Relaxed surfaces of TaTe2 (C2/m)

Miller indices refer to the conventional cell with roughly a = 14.8 Å, b = 3.7 Å, c = 9.4 Å, beta = 110.9°. A slab's termination, or an adsorbate's site, needn't be the most stable one. Unless it was free, the lattice is the bulk crystal's, which may come from another functional.

A (20-1) slab (6 Ta and 12 Te atoms), relaxed in RPBE:
18
Lattice="3.6622 0 0 1.8311 9.6755 0 0 0 25.7511" pbc="T T F"
Te 1.83 0.616 6.154
Te 3.662 3.7 6.207
Te 1.831 7.031 6.686
Ta 1.83 9.609 8.126
Ta 1.831 2.71 8.182
Ta 3.663 5.486 8.236
Te 3.662 8.064 9.674
Te 3.662 1.721 10.155
Te 1.831 4.805 10.208
Te 1.831 7.927 15.543
Te 1.832 1.336 15.596
Te 3.663 4.669 16.077
Ta 3.662 7.247 17.515
Ta 3.663 0.347 17.57
Ta 1.832 3.123 17.625
Te 1.832 5.701 19.065
Te 3.662 9.032 19.544
Te 3.663 2.441 19.597

A (20-1) slab with H added as an adsorbate (1 H, 12 Ta and 24 Te atoms), relaxed in RPBE with the first 18 atoms held:
37
Lattice="7.3245 0 0 1.8311 9.6755 0 0 0 25.7511" pbc="T T F"
Te 1.83 0.616 4.904
Te 5.492 0.616 4.904
Te 3.662 3.7 4.957
Te 7.324 3.7 4.957
Te 1.831 7.031 5.436
Te 5.493 7.031 5.436
Ta 1.831 2.71 6.932
Ta 5.493 2.71 6.932
Ta 1.83 9.609 6.876
Ta 5.492 9.609 6.876
Ta 3.663 5.486 6.986
Ta 7.325 5.486 6.986
Te 3.662 8.064 8.424
Te 7.324 8.064 8.424
Te 3.662 1.721 8.905
Te 7.324 1.721 8.905
Te 1.831 4.805 8.958
Te 5.493 4.805 8.958
Te 5.492 7.945 14.276
Te 1.828 1.314 14.415
Te 5.489 1.35 14.445
Te 1.828 7.938 14.358
Te 3.651 4.639 14.919
Te 7.331 4.648 14.924
Ta 3.728 7.251 16.282
Ta 7.258 7.261 16.282
Ta 3.654 0.278 16.402
Ta 7.33 0.338 16.4
Ta 1.82 3.015 16.49
Ta 5.498 3.097 16.503
Te 1.829 5.648 17.684
Te 5.493 5.67 17.904
Te 3.656 8.945 18.376
Te 7.324 8.955 18.373
Te 3.662 2.357 18.452
Te 7.318 2.363 18.471
H 1.831 5.945 19.37

A (20-1) slab with H added as an adsorbate (1 H, 12 Ta and 24 Te atoms), relaxed in RPBE with the first 18 atoms held:
37
Lattice="7.3245 0 0 1.8311 9.6755 0 0 0 25.7511" pbc="T T F"
Te 1.83 0.616 4.904
Te 5.492 0.616 4.904
Te 3.662 3.7 4.957
Te 7.324 3.7 4.957
Te 1.831 7.031 5.436
Te 5.493 7.031 5.436
Ta 1.831 2.71 6.932
Ta 5.493 2.71 6.932
Ta 1.83 9.609 6.876
Ta 5.492 9.609 6.876
Ta 3.663 5.486 6.986
Ta 7.325 5.486 6.986
Te 3.662 8.064 8.424
Te 7.324 8.064 8.424
Te 3.662 1.721 8.905
Te 7.324 1.721 8.905
Te 1.831 4.805 8.958
Te 5.493 4.805 8.958
Te 1.722 7.849 14.32
Te 5.352 7.854 14.324
Te 1.708 1.249 14.391
Te 5.366 1.242 14.408
Te 3.537 4.571 14.915
Te 7.199 4.551 14.858
Ta 3.537 7.134 16.305
Ta 7.2 7.154 16.255
Ta 3.519 0.255 16.376
Ta 7.218 0.252 16.371
Ta 1.697 2.995 16.46
Ta 5.376 2.998 16.461
H 3.534 6.021 17.85
Te 1.552 5.536 17.918
Te 5.522 5.539 17.917
Te 7.198 8.889 18.324
Te 3.537 2.317 18.434
Te 7.198 2.286 18.436
Te 3.539 8.896 18.355

A (20-1) slab with H added as an adsorbate (1 H, 12 Ta and 24 Te atoms), relaxed in RPBE with the first 18 atoms held:
37
Lattice="7.3245 0 0 1.8311 9.6755 0 0 0 25.7511" pbc="T T F"
Te 1.83 0.616 4.904
Te 5.492 0.616 4.904
Te 3.662 3.7 4.957
Te 7.324 3.7 4.957
Te 1.831 7.031 5.436
Te 5.493 7.031 5.436
Ta 1.831 2.71 6.932
Ta 5.493 2.71 6.932
Ta 1.83 9.609 6.876
Ta 5.492 9.609 6.876
Ta 3.663 5.486 6.986
Ta 7.325 5.486 6.986
Te 3.662 8.064 8.424
Te 7.324 8.064 8.424
Te 3.662 1.721 8.905
Te 7.324 1.721 8.905
Te 1.831 4.805 8.958
Te 5.493 4.805 8.958
Te 5.484 1.283 14.248
Te 1.827 7.856 14.193
Te 5.48 7.854 14.198
Te 1.824 1.268 14.257
Te 3.649 4.636 14.734
Te 7.321 4.614 14.709
Ta 3.662 0.245 16.225
Ta 7.309 0.241 16.224
Ta 3.652 7.174 16.204
Ta 7.32 7.192 16.159
Ta 1.817 3.056 16.278
Ta 5.49 3.065 16.268
Te 1.774 5.596 17.745
Te 5.531 5.603 17.742
H 3.645 7.23 18.055
Te 3.673 2.401 18.24
Te 7.296 2.389 18.244
Te 7.314 8.953 18.224
Te 3.654 9.179 18.227

A (20-1) slab with H added as an adsorbate (1 H, 12 Ta and 24 Te atoms), relaxed in RPBE with the first 18 atoms held:
37
Lattice="7.3245 0 0 1.8311 9.6755 0 0 0 25.7511" pbc="T T F"
Te 1.83 0.616 4.904
Te 5.492 0.616 4.904
Te 3.662 3.7 4.957
Te 7.324 3.7 4.957
Te 1.831 7.031 5.436
Te 5.493 7.031 5.436
Ta 1.831 2.71 6.932
Ta 5.493 2.71 6.932
Ta 1.83 9.609 6.876
Ta 5.492 9.609 6.876
Ta 3.663 5.486 6.986
Ta 7.325 5.486 6.986
Te 3.662 8.064 8.424
Te 7.324 8.064 8.424
Te 3.662 1.721 8.905
Te 7.324 1.721 8.905
Te 1.831 4.805 8.958
Te 5.493 4.805 8.958
Te 2.145 1.417 14.184
Te 2.15 7.913 14.371
Te 5.796 7.91 14.373
Te 5.802 1.245 14.527
Te 7.634 4.627 14.719
Te 3.983 4.704 14.79
Ta 2.14 3.169 16.345
Ta 7.631 7.084 16.335
Ta 0.643 0.311 16.356
Ta 3.645 0.325 16.357
Ta 5.812 3.192 16.353
Ta 3.974 7.218 16.355
H 2.141 1.301 16.913
Te 2.15 5.647 17.926
Te 5.793 5.693 17.949
Te 7.64 9.088 18.113
Te 3.992 2.449 18.348
Te 7.625 2.457 18.351
Te 3.973 8.892 18.532

A (20-1) slab (12 Ta and 24 Te atoms), relaxed in RPBE with the first 18 atoms held:
36
Lattice="7.3245 0 0 1.8311 9.6755 0 0 0 25.7511" pbc="T T F"
Te 1.83 0.616 4.904
Te 5.492 0.616 4.904
Te 3.662 3.7 4.957
Te 7.324 3.7 4.957
Te 1.831 7.031 5.436
Te 5.493 7.031 5.436
Ta 1.831 2.71 6.932
Ta 5.493 2.71 6.932
Ta 1.83 9.609 6.876
Ta 5.492 9.609 6.876
Ta 3.663 5.486 6.986
Ta 7.325 5.486 6.986
Te 3.662 8.064 8.424
Te 7.324 8.064 8.424
Te 3.662 1.721 8.905
Te 7.324 1.721 8.905
Te 1.831 4.805 8.958
Te 5.493 4.805 8.958
Te 1.835 1.266 14.118
Te 5.497 1.265 14.118
Te 1.834 7.858 14.068
Te 5.497 7.858 14.068
Te 3.667 4.593 14.586
Te 7.33 4.593 14.585
Ta 3.665 7.158 16.038
Ta 7.327 7.158 16.038
Ta 3.665 0.27 16.09
Ta 7.329 0.27 16.09
Ta 1.836 3.057 16.144
Ta 5.498 3.057 16.143
Te 1.833 5.622 17.598
Te 5.496 5.622 17.599
Te 3.667 2.356 18.113
Te 7.329 2.356 18.113
Te 3.666 8.948 18.065
Te 7.329 8.948 18.064

A (20-1) slab with S added as an adsorbate (1 S, 12 Ta and 24 Te atoms), relaxed in RPBE with the first 18 atoms held:
37
Lattice="7.3245 0 0 1.8311 9.6755 0 0 0 25.7511" pbc="T T F"
Te 1.83 0.616 4.904
Te 5.492 0.616 4.904
Te 3.662 3.7 4.957
Te 7.324 3.7 4.957
Te 1.831 7.031 5.436
Te 5.493 7.031 5.436
Ta 1.831 2.71 6.932
Ta 5.493 2.71 6.932
Ta 1.83 9.609 6.876
Ta 5.492 9.609 6.876
Ta 3.663 5.486 6.986
Ta 7.325 5.486 6.986
Te 3.662 8.064 8.424
Te 7.324 8.064 8.424
Te 3.662 1.721 8.905
Te 7.324 1.721 8.905
Te 1.831 4.805 8.958
Te 5.493 4.805 8.958
Te 5.493 7.963 14.221
Te 1.83 7.955 14.303
Te 1.826 1.345 14.367
Te 5.493 1.376 14.397
Te 3.643 4.662 14.867
Te 7.34 4.672 14.873
Ta 3.729 7.255 16.222
Ta 7.258 7.267 16.225
Ta 3.655 0.307 16.329
Ta 7.328 0.332 16.345
Ta 1.825 3.066 16.435
Ta 5.495 3.147 16.44
Te 1.83 5.677 17.737
Te 5.492 5.721 17.854
Te 3.654 8.964 18.308
Te 7.326 8.976 18.309
Te 3.662 2.381 18.385
Te 7.318 2.398 18.399
S 1.836 6.011 20.037

A (20-1) slab with H added as an adsorbate (1 H, 12 Ta and 24 Te atoms), relaxed in r2SCAN+rVV10 with the first 24 atoms held:
37
Lattice="7.3245 0 0 1.8311 9.6755 0 0 0 25.6778" pbc="T T F"
Te 1.831 0.976 6.203
Te 5.493 0.976 6.203
Te 3.662 4.065 6.28
Te 7.324 4.065 6.28
Te 1.831 7.378 6.744
Te 5.493 7.378 6.744
Ta 3.662 0.278 8.137
Ta 7.324 0.278 8.137
Ta 1.831 3.047 8.208
Ta 5.493 3.047 8.208
Ta 3.662 5.835 8.283
Ta 7.324 5.835 8.283
Te 3.662 8.41 9.637
Te 7.324 8.41 9.637
Te 3.662 2.066 10.114
Te 7.324 2.066 10.114
Te 1.831 5.124 10.19
Te 5.493 5.124 10.19
Te 1.831 7.609 12.988
Te 5.493 7.609 12.988
Te 1.831 0.991 13.064
Te 5.493 0.991 13.064
Te 3.662 4.323 13.541
Te 7.324 4.323 13.541
Ta 3.706 6.929 14.89
Ta 7.281 6.931 14.889
Ta 0.007 0.029 14.976
Ta 5.488 9.653 14.995
Ta 1.821 2.721 15.067
Ta 5.498 2.779 15.052
Te 1.831 5.333 16.281
Te 5.494 5.35 16.471
Te 3.654 8.657 16.921
Te 7.331 8.661 16.915
Te 3.671 2.065 16.984
Te 7.312 2.068 16.998
H 1.826 5.612 17.949

A (20-1) slab with H added as an adsorbate (1 H, 12 Ta and 24 Te atoms), relaxed in r2SCAN+rVV10 with the first 24 atoms held:
37
Lattice="7.3245 0 0 1.8311 9.6755 0 0 0 25.6778" pbc="T T F"
Te 1.831 0.976 6.203
Te 5.493 0.976 6.203
Te 3.662 4.065 6.28
Te 7.324 4.065 6.28
Te 1.831 7.378 6.744
Te 5.493 7.378 6.744
Ta 3.662 0.278 8.137
Ta 7.324 0.278 8.137
Ta 1.831 3.047 8.208
Ta 5.493 3.047 8.208
Ta 3.662 5.835 8.283
Ta 7.324 5.835 8.283
Te 3.662 8.41 9.637
Te 7.324 8.41 9.637
Te 3.662 2.066 10.114
Te 7.324 2.066 10.114
Te 1.831 5.124 10.19
Te 5.493 5.124 10.19
Te 1.831 7.609 12.988
Te 5.493 7.609 12.988
Te 1.831 0.991 13.064
Te 5.493 0.991 13.064
Te 3.662 4.323 13.541
Te 7.324 4.323 13.541
Ta 3.662 6.889 14.927
Ta 7.326 6.911 14.893
Ta 1.829 2.775 15.039
Ta 5.494 2.779 15.035
Ta 1.825 9.649 14.981
Ta 5.501 9.646 14.978
Te 1.789 5.324 16.457
Te 5.538 5.325 16.454
H 3.653 6.952 16.754
Te 7.326 8.664 16.923
Te 3.664 8.881 16.926
Te 3.679 2.11 16.971
Te 7.308 2.108 16.973

A (20-1) slab with H added as an adsorbate (1 H, 12 Ta and 24 Te atoms), relaxed in r2SCAN+rVV10 with the first 24 atoms held:
37
Lattice="7.3245 0 0 1.8311 9.6755 0 0 0 25.6778" pbc="T T F"
Te 1.831 0.976 6.203
Te 5.493 0.976 6.203
Te 3.662 4.065 6.28
Te 7.324 4.065 6.28
Te 1.831 7.378 6.744
Te 5.493 7.378 6.744
Ta 3.662 0.278 8.137
Ta 7.324 0.278 8.137
Ta 1.831 3.047 8.208
Ta 5.493 3.047 8.208
Ta 3.662 5.835 8.283
Ta 7.324 5.835 8.283
Te 3.662 8.41 9.637
Te 7.324 8.41 9.637
Te 3.662 2.066 10.114
Te 7.324 2.066 10.114
Te 1.831 5.124 10.19
Te 5.493 5.124 10.19
Te 1.831 7.609 12.988
Te 5.493 7.609 12.988
Te 1.831 0.991 13.064
Te 5.493 0.991 13.064
Te 3.662 4.323 13.541
Te 7.324 4.323 13.541
Ta 3.663 6.89 14.894
Ta 7.325 6.907 14.881
Ta 0.005 0.026 14.976
Ta 3.659 0.026 14.978
Ta 1.826 2.767 15.057
Ta 5.498 2.769 15.055
H 3.655 5.758 16.407
Te 1.692 5.303 16.507
Te 5.63 5.305 16.505
Te 3.664 8.664 16.9
Te 7.322 8.67 16.893
Te 3.663 2.089 16.992
Te 7.324 2.061 16.993

A (20-1) slab with H added as an adsorbate (1 H, 12 Ta and 24 Te atoms), relaxed in r2SCAN+rVV10 with the first 24 atoms held:
37
Lattice="7.3245 0 0 1.8311 9.6755 0 0 0 25.6778" pbc="T T F"
Te 1.831 0.976 6.203
Te 5.493 0.976 6.203
Te 3.662 4.065 6.28
Te 7.324 4.065 6.28
Te 1.831 7.378 6.744
Te 5.493 7.378 6.744
Ta 3.662 0.278 8.137
Ta 7.324 0.278 8.137
Ta 1.831 3.047 8.208
Ta 5.493 3.047 8.208
Ta 3.662 5.835 8.283
Ta 7.324 5.835 8.283
Te 3.662 8.41 9.637
Te 7.324 8.41 9.637
Te 3.662 2.066 10.114
Te 7.324 2.066 10.114
Te 1.831 5.124 10.19
Te 5.493 5.124 10.19
Te 1.831 7.609 12.988
Te 5.493 7.609 12.988
Te 1.831 0.991 13.064
Te 5.493 0.991 13.064
Te 3.662 4.323 13.541
Te 7.324 4.323 13.541
Ta 7.33 6.834 14.903
Ta 3.658 6.893 14.937
Ta 5.487 2.759 15.012
Ta 1.834 2.768 15.078
Ta 2.126 9.611 15.063
Ta 5.203 9.618 15.062
H 1.834 0.857 15.636
Te 5.495 5.317 16.445
Te 1.83 5.322 16.479
Te 7.326 8.681 16.79
Te 3.694 2.067 17.015
Te 7.293 2.067 17.009
Te 3.667 8.47 17.15
